Relaxed crystal structures

Ce5Ru3Al2 (P1), relaxed in r2SCAN:
{"group": "P1", "cell": {"a": 8.255, "b": 8.47, "c": 8.481, "alpha": 110.39, "beta": 108.61, "gamma": 107.95}, "sites": [["Ce", "1a", 0, 0, 0], ["Ce", "1a", 0.0296, 0.5728, 0.7367], ["Ce", "1a", 0.2497, 0.5621, 0.2105], ["Ce", "1a", 0.3181, 0.3639, 0.5703], ["Ce", "1a", 0.358, 0.0552, 0.816], ["Ce", "1a", 0.5299, 0.8017, 0.0327], ["Ce", "1a", 0.5978, 0.1068, 0.5145], ["Ce", "1a", 0.7667, 0.519, 0.9932], ["Ce", "1a", 0.8059, 0.7518, 0.4511], ["Ce", "1a", 0.8502, 0.2791, 0.2616], ["Ru", "1a", 0.1708, 0.6721, 0.4629], ["Ru", "1a", 0.2631, 0.9382, 0.1122], ["Ru", "1a", 0.4016, 0.4423, 0.0219], ["Ru", "1a", 0.6423, 0.5319, 0.6272], ["Ru", "1a", 0.8009, 0.1539, 0.8958], ["Ru", "1a", 0.9221, 0.0894, 0.389], ["Al", "1a", 0.0459, 0.2181, 0.7623], ["Al", "1a", 0.1348, 0.908, 0.3439], ["Al", "1a", 0.4711, 0.3078, 0.2575], ["Al", "1a", 0.5472, 0.7983, 0.6637]]}

La5Ru3Al2 (I213), no spin, relaxed in r2SCAN:
{"group": "I2_13", "cell": {"a": 9.951}, "sites": [["La", "8a", 0.3549, 0.3549, 0.3549], ["La", "12b", 0.3095, 0, 0.25], ["Ru", "12b", 0.8845, 0, 0.25], ["Al", "8a", 0.0425, 0.0425, 0.0425]]}

Nb12GaAl3 (Pmmm), relaxed in r2SCAN:
{"group": "Pmmm", "cell": {"a": 5.172, "b": 5.18, "c": 10.357}, "sites": [["Nb", "2i", 0.2477, 0, 0], ["Nb", "2j", 0.2467, 0, 0.5], ["Nb", "2r", 0, 0.5, 0.1261], ["Nb", "2r", 0, 0.5, 0.3725], ["Nb", "4v", 0.5, 0.2476, 0.2495], ["Ga", "1f", 0.5, 0.5, 0], ["Al", "1h", 0.5, 0.5, 0.5], ["Al", "2q", 0, 0, 0.2498]]}
